Relaxed structures from a DFT study of Al(CH3CH(CH2)CH3)Cl2 adsorbed on Al-terminated RuAl(100)

They can include metastable forms and reference structures, such as a clean host or a free molecule. Learned potentials proposed many of the starting structures, and made any amorphous part.

A slab (Al49C4Cl2H9Ru36), relaxed in rev-vdW-DF2 with the first 48 atoms held:
100
Lattice="10.7907 0 0 -4.1503 9.9606 0 0 0 27.5" pbc="T T F"
Al 0 0 6
Al 4.15 0.83 6
Al 8.3 1.66 6
Al 1.66 2.49 6
Al 5.81 3.32 6
Al -0.83 4.15 6
Al 3.32 4.98 6
Al 7.471 5.81 6
Al 0.83 6.64 6
Al 4.98 7.471 6
Al -1.66 8.3 6
Al 2.49 9.131 6
Ru 2.075 0.415 7.496
Ru 6.225 1.245 7.496
Ru -0.415 2.075 7.496
Ru 3.735 2.905 7.496
Ru 7.886 3.735 7.496
Ru 1.245 4.565 7.496
Ru 5.395 5.395 7.496
Ru -1.245 6.225 7.496
Ru 2.905 7.056 7.496
Ru 7.055 7.886 7.496
Ru 0.415 8.716 7.496
Ru 4.565 9.546 7.496
Al 0 0 8.993
Al 4.15 0.83 8.993
Al 8.3 1.66 8.993
Al 1.66 2.49 8.993
Al 5.81 3.32 8.993
Al -0.83 4.15 8.993
Al 3.32 4.98 8.993
Al 7.471 5.81 8.993
Al 0.83 6.64 8.993
Al 4.98 7.471 8.993
Al -1.66 8.3 8.993
Al 2.49 9.131 8.993
Ru 2.075 0.415 10.489
Ru 6.225 1.245 10.489
Ru -0.415 2.075 10.489
Ru 3.735 2.905 10.489
Ru 7.886 3.735 10.489
Ru 1.245 4.565 10.489
Ru 5.395 5.395 10.489
Ru -1.245 6.225 10.489
Ru 2.905 7.056 10.489
Ru 7.055 7.886 10.489
Ru 0.415 8.716 10.489
Ru 4.565 9.546 10.489
Al 4.147 0.824 11.958
Al 8.297 1.668 11.959
Al 1.658 2.494 11.953
Al 5.816 3.325 11.958
Al -0.842 4.181 11.994
Al 3.314 4.98 11.951
Al 7.502 5.82 12.014
Al 0.797 6.639 11.992
Al 5.004 7.476 11.96
Al -1.658 8.268 12.014
Al 2.482 9.131 11.958
Al 6.644 9.938 11.962
Ru 2.071 0.427 13.51
Ru 6.224 1.245 13.495
Ru -0.415 2.052 13.486
Ru 3.729 2.909 13.498
Ru 7.887 3.758 13.531
Ru 1.23 4.572 13.508
Ru 5.385 5.394 13.506
Ru 2.927 7.063 13.483
Ru 0.393 8.71 13.528
Ru 4.558 9.551 13.517
Ru 7.086 7.864 13.553
Ru -1.263 6.239 14.096
Al 4.159 0.844 14.768
Al 8.287 1.672 14.777
Al 1.663 2.496 14.775
Al 5.801 3.307 14.765
Al -0.8 3.993 14.831
Al 3.32 4.975 14.764
Al 0.986 6.679 14.819
Al 4.991 7.484 14.771
Al 2.475 9.135 14.774
Al 6.631 9.941 14.771
Al 7.282 5.765 14.979
Al -1.693 8.491 14.981
Al -1.296 6.251 16.645
H 1.73 5.414 17.041
Cl 7.328 5.636 17.35
Cl -1.579 8.474 17.359
H 1.241 7.748 17.812
H -0.387 4.249 17.896
C -0.191 5.335 18.024
C 1.327 5.569 18.07
C 1.681 6.998 18.489
H 2.772 7.149 18.501
H 1.838 3.518 18.625
C 2.037 4.547 18.965
H 3.128 4.702 18.969
H -0.634 5.588 19.008
H 1.298 7.21 19.501
H 1.679 4.632 20.004

A slab (Al49C4Cl2H9Ru36), relaxed in rev-vdW-DF2 with the first 48 atoms held:
100
Lattice="10.7907 0 0 -4.1503 9.9606 0 0 0 27.5" pbc="T T F"
Al 0 0 6
Al 4.15 0.83 6
Al 8.3 1.66 6
Al 1.66 2.49 6
Al 5.81 3.32 6
Al -0.83 4.15 6
Al 3.32 4.98 6
Al 7.471 5.81 6
Al 0.83 6.64 6
Al 4.98 7.471 6
Al -1.66 8.3 6
Al 2.49 9.131 6
Ru 2.075 0.415 7.496
Ru 6.225 1.245 7.496
Ru -0.415 2.075 7.496
Ru 3.735 2.905 7.496
Ru 7.886 3.735 7.496
Ru 1.245 4.565 7.496
Ru 5.395 5.395 7.496
Ru -1.245 6.225 7.496
Ru 2.905 7.056 7.496
Ru 7.055 7.886 7.496
Ru 0.415 8.716 7.496
Ru 4.565 9.546 7.496
Al 0 0 8.993
Al 4.15 0.83 8.993
Al 8.3 1.66 8.993
Al 1.66 2.49 8.993
Al 5.81 3.32 8.993
Al -0.83 4.15 8.993
Al 3.32 4.98 8.993
Al 7.471 5.81 8.993
Al 0.83 6.64 8.993
Al 4.98 7.471 8.993
Al -1.66 8.3 8.993
Al 2.49 9.131 8.993
Ru 2.075 0.415 10.489
Ru 6.225 1.245 10.489
Ru -0.415 2.075 10.489
Ru 3.735 2.905 10.489
Ru 7.886 3.735 10.489
Ru 1.245 4.565 10.489
Ru 5.395 5.395 10.489
Ru -1.245 6.225 10.489
Ru 2.905 7.056 10.489
Ru 7.055 7.886 10.489
Ru 0.415 8.716 10.489
Ru 4.565 9.546 10.489
Al 0.033 0.001 11.992
Al 4.119 0.821 12.014
Al 8.306 1.66 11.951
Al 1.673 2.459 11.994
Al 5.804 3.316 11.957
Al -0.827 4.147 11.953
Al 3.323 4.973 11.959
Al 7.474 5.817 11.958
Al 0.826 6.663 11.962
Al 4.989 7.47 11.958
Al -1.662 8.332 12.014
Al 2.467 9.125 11.96
Ru 6.236 1.247 13.505
Ru -0.4 2.068 13.508
Ru 3.734 2.883 13.531
Ru 7.892 3.732 13.497
Ru 1.245 4.589 13.486
Ru 5.397 5.396 13.495
Ru -1.24 6.213 13.511
Ru 2.913 7.05 13.517
Ru 7.077 7.892 13.529
Ru 4.544 9.538 13.483
Ru 0.385 8.737 13.553
Ru 2.093 0.401 14.097
Al 8.3 1.665 14.763
Al 1.629 2.648 14.831
Al 5.819 3.334 14.765
Al -0.833 4.144 14.775
Al 3.334 4.968 14.777
Al 7.462 5.797 14.768
Al 0.84 6.66 14.771
Al 4.995 7.466 14.775
Al 2.479 9.117 14.77
Al 6.485 9.923 14.82
Al 4.34 0.875 14.979
Al -1.627 8.11 14.981
Al 2.13 0.389 16.645
H 9.897 1.179 17.024
Cl 4.295 1.006 17.35
Cl -1.738 8.126 17.36
H 1.207 2.393 17.881
H 6.253 8.836 17.871
C 1.02 1.306 18.019
C 10.294 1.06 18.06
H -1.029 3.123 18.547
H 4.71 9.441 18.526
C 5.799 9.602 18.52
H 8.477 1.94 18.913
C 9.567 2.103 18.916
H 1.461 1.067 19.006
H 6.174 9.426 19.542
H 9.915 2.053 19.96

A slab (Al49C4Cl2H9Ru36), relaxed in rev-vdW-DF2 with the first 48 atoms held:
100
Lattice="10.7907 0 0 -4.1503 9.9606 0 0 0 27.5" pbc="T T F"
Al 0 0 6
Al 4.15 0.83 6
Al 8.3 1.66 6
Al 1.66 2.49 6
Al 5.81 3.32 6
Al -0.83 4.15 6
Al 3.32 4.98 6
Al 7.471 5.81 6
Al 0.83 6.64 6
Al 4.98 7.471 6
Al -1.66 8.3 6
Al 2.49 9.131 6
Ru 2.075 0.415 7.496
Ru 6.225 1.245 7.496
Ru -0.415 2.075 7.496
Ru 3.735 2.905 7.496
Ru 7.886 3.735 7.496
Ru 1.245 4.565 7.496
Ru 5.395 5.395 7.496
Ru -1.245 6.225 7.496
Ru 2.905 7.056 7.496
Ru 7.055 7.886 7.496
Ru 0.415 8.716 7.496
Ru 4.565 9.546 7.496
Al 0 0 8.993
Al 4.15 0.83 8.993
Al 8.3 1.66 8.993
Al 1.66 2.49 8.993
Al 5.81 3.32 8.993
Al -0.83 4.15 8.993
Al 3.32 4.98 8.993
Al 7.471 5.81 8.993
Al 0.83 6.64 8.993
Al 4.98 7.471 8.993
Al -1.66 8.3 8.993
Al 2.49 9.131 8.993
Ru 2.075 0.415 10.489
Ru 6.225 1.245 10.489
Ru -0.415 2.075 10.489
Ru 3.735 2.905 10.489
Ru 7.886 3.735 10.489
Ru 1.245 4.565 10.489
Ru 5.395 5.395 10.489
Ru -1.245 6.225 10.489
Ru 2.905 7.056 10.489
Ru 7.055 7.886 10.489
Ru 0.415 8.716 10.489
Ru 4.565 9.546 10.489
Al -0.001 0.006 11.952
Al 4.155 0.836 11.958
Al 8.29 1.692 11.992
Al 1.656 2.491 11.954
Al 5.84 3.33 12.013
Al -0.862 4.149 11.994
Al 3.343 4.985 11.962
Al 7.473 5.778 12.013
Al 0.822 6.64 11.959
Al 4.984 7.447 11.96
Al -1.663 8.294 11.957
Al 2.486 9.138 11.957
Ru 2.07 0.419 13.498
Ru 6.225 1.268 13.527
Ru -0.427 2.083 13.51
Ru 3.724 2.905 13.514
Ru 1.268 4.573 13.488
Ru -1.266 6.218 13.527
Ru 2.897 7.06 13.518
Ru 7.052 7.898 13.506
Ru 0.414 8.716 13.495
Ru 4.566 9.523 13.48
Ru 5.425 5.375 13.552
Ru 7.87 3.749 14.085
Al 0.002 0.004 14.771
Al 4.144 0.817 14.767
Al 8.329 1.503 14.823
Al 1.657 2.483 14.775
Al -0.672 4.186 14.827
Al 3.336 4.996 14.773
Al 0.813 6.648 14.776
Al 4.971 7.456 14.768
Al -1.652 8.314 14.766
Al 2.479 9.143 14.771
Al 5.631 3.275 14.981
Al 7.435 6.001 14.976
Al 7.867 3.776 16.637
Cl 7.535 6.016 17.339
Cl 5.723 3.146 17.365
H -0.716 2.726 17.504
H 7.609 0.824 17.553
H 9.302 0.326 17.837
C 9.164 3.112 18.006
C 8.392 0.718 18.325
H -1.303 4.017 18.554
C 8.687 2.05 19.015
H 3.893 9.916 19.039
H 7.75 2.406 19.482
H -0.116 1.49 19.707
C 9.72 1.848 20.13
H -0.87 2.79 20.66
H 9.378 1.105 20.867

A slab (Al49C4Cl2H9Ru36), relaxed in rev-vdW-DF2 with the first 48 atoms held:
100
Lattice="10.7907 0 0 -4.1503 9.9606 0 0 0 27.5" pbc="T T F"
Al 0 0 6
Al 4.15 0.83 6
Al 8.3 1.66 6
Al 1.66 2.49 6
Al 5.81 3.32 6
Al -0.83 4.15 6
Al 3.32 4.98 6
Al 7.471 5.81 6
Al 0.83 6.64 6
Al 4.98 7.471 6
Al -1.66 8.3 6
Al 2.49 9.131 6
Ru 2.075 0.415 7.496
Ru 6.225 1.245 7.496
Ru -0.415 2.075 7.496
Ru 3.735 2.905 7.496
Ru 7.886 3.735 7.496
Ru 1.245 4.565 7.496
Ru 5.395 5.395 7.496
Ru -1.245 6.225 7.496
Ru 2.905 7.056 7.496
Ru 7.055 7.886 7.496
Ru 0.415 8.716 7.496
Ru 4.565 9.546 7.496
Al 0 0 8.993
Al 4.15 0.83 8.993
Al 8.3 1.66 8.993
Al 1.66 2.49 8.993
Al 5.81 3.32 8.993
Al -0.83 4.15 8.993
Al 3.32 4.98 8.993
Al 7.471 5.81 8.993
Al 0.83 6.64 8.993
Al 4.98 7.471 8.993
Al -1.66 8.3 8.993
Al 2.49 9.131 8.993
Ru 2.075 0.415 10.489
Ru 6.225 1.245 10.489
Ru -0.415 2.075 10.489
Ru 3.735 2.905 10.489
Ru 7.886 3.735 10.489
Ru 1.245 4.565 10.489
Ru 5.395 5.395 10.489
Ru -1.245 6.225 10.489
Ru 2.905 7.056 10.489
Ru 7.055 7.886 10.489
Ru 0.415 8.716 10.489
Ru 4.565 9.546 10.489
Al 4.153 0.826 11.953
Al 8.304 1.652 11.959
Al 1.663 2.497 11.958
Al 5.806 3.343 11.961
Al -0.821 4.15 11.958
Al 3.318 5.012 12.014
Al 7.447 5.805 11.96
Al 0.863 6.641 11.992
Al 4.949 7.461 12.014
Al -1.654 8.3 11.951
Al 2.502 9.1 11.994
Al 6.634 9.956 11.958
Ru 2.081 0.412 13.497
Ru 6.225 1.268 13.486
Ru -0.414 2.075 13.495
Ru 3.74 2.893 13.51
Ru 7.893 3.73 13.516
Ru 1.267 4.572 13.53
Ru -1.267 6.217 13.483
Ru 7.066 7.887 13.506
Ru 0.43 8.709 13.508
Ru 4.564 9.523 13.531
Ru 5.365 5.417 13.553
Ru 2.923 7.041 14.099
Al 0.009 0.014 14.765
Al 4.147 0.823 14.775
Al 8.314 1.648 14.777
Al 1.652 2.476 14.768
Al 5.82 3.339 14.771
Al -0.816 4.146 14.775
Al 7.46 5.797 14.771
Al 0.673 6.603 14.821
Al -1.661 8.306 14.762
Al 2.459 9.287 14.831
Al 3.355 4.788 14.98
Al 5.169 7.516 14.98
Al 2.96 7.023 16.646
H -0.069 7.749 17.01
Cl 3.255 4.799 17.358
Cl 5.12 7.651 17.352
H 0.468 5.463 17.884
H 2.002 9.009 17.885
C 1.833 7.92 18.02
C 0.321 7.647 18.051
H -1.091 6.049 18.517
C -0.004 6.227 18.521
H -0.255 9.705 18.509
H -1.52 8.501 18.877
C -0.433 8.685 18.887
H 2.273 7.686 19.01
H 0.362 6.068 19.548
H -0.094 8.653 19.936

A slab (Al49C4Cl2H9Ru36), relaxed in rev-vdW-DF2 with the first 48 atoms held:
100
Lattice="10.7907 0 0 -4.1503 9.9606 0 0 0 27.5" pbc="T T F"
Al 0 0 6
Al 4.15 0.83 6
Al 8.3 1.66 6
Al 1.66 2.49 6
Al 5.81 3.32 6
Al -0.83 4.15 6
Al 3.32 4.98 6
Al 7.471 5.81 6
Al 0.83 6.64 6
Al 4.98 7.471 6
Al -1.66 8.3 6
Al 2.49 9.131 6
Ru 2.075 0.415 7.496
Ru 6.225 1.245 7.496
Ru -0.415 2.075 7.496
Ru 3.735 2.905 7.496
Ru 7.886 3.735 7.496
Ru 1.245 4.565 7.496
Ru 5.395 5.395 7.496
Ru -1.245 6.225 7.496
Ru 2.905 7.056 7.496
Ru 7.055 7.886 7.496
Ru 0.415 8.716 7.496
Ru 4.565 9.546 7.496
Al 0 0 8.993
Al 4.15 0.83 8.993
Al 8.3 1.66 8.993
Al 1.66 2.49 8.993
Al 5.81 3.32 8.993
Al -0.83 4.15 8.993
Al 3.32 4.98 8.993
Al 7.471 5.81 8.993
Al 0.83 6.64 8.993
Al 4.98 7.471 8.993
Al -1.66 8.3 8.993
Al 2.49 9.131 8.993
Ru 2.075 0.415 10.489
Ru 6.225 1.245 10.489
Ru -0.415 2.075 10.489
Ru 3.735 2.905 10.489
Ru 7.886 3.735 10.489
Ru 1.245 4.565 10.489
Ru 5.395 5.395 10.489
Ru -1.245 6.225 10.489
Ru 2.905 7.056 10.489
Ru 7.055 7.886 10.489
Ru 0.415 8.716 10.489
Ru 4.565 9.546 10.489
Al 0.033 0.001 11.993
Al 4.119 0.821 12.014
Al 8.306 1.66 11.951
Al 1.672 2.459 11.994
Al 5.804 3.315 11.958
Al -0.827 4.145 11.953
Al 3.323 4.972 11.959
Al 7.473 5.817 11.958
Al 0.826 6.663 11.961
Al 4.989 7.47 11.958
Al -1.663 8.332 12.015
Al 2.467 9.125 11.96
Ru 6.236 1.246 13.507
Ru -0.4 2.067 13.509
Ru 3.734 2.882 13.53
Ru 7.891 3.732 13.497
Ru 1.245 4.587 13.487
Ru 5.396 5.395 13.495
Ru -1.24 6.212 13.508
Ru 2.913 7.05 13.516
Ru 7.078 7.892 13.53
Ru 4.543 9.537 13.483
Ru 0.385 8.737 13.553
Ru 2.093 0.399 14.101
Al 8.3 1.665 14.764
Al 1.63 2.646 14.832
Al 5.819 3.334 14.765
Al -0.834 4.144 14.775
Al 3.333 4.968 14.777
Al 7.463 5.796 14.767
Al 0.84 6.659 14.769
Al 4.995 7.465 14.775
Al 2.479 9.116 14.771
Al 6.483 9.923 14.822
Al 4.338 0.876 14.981
Al -1.623 8.106 14.979
Al 2.126 0.372 16.649
H 9.867 1.068 17.036
Cl 4.28 1.017 17.355
Cl -1.702 8.106 17.354
H 6.292 8.711 17.797
H 1.132 2.32 17.926
C 0.984 1.225 18.038
C 10.268 0.924 18.068
H 4.734 9.246 18.479
C 5.818 9.44 18.475
H -1.126 2.948 18.632
H 8.42 1.709 18.948
H 1.43 0.976 19.021
C 9.504 1.909 18.96
H 6.202 9.238 19.489
H 9.851 1.829 20.003
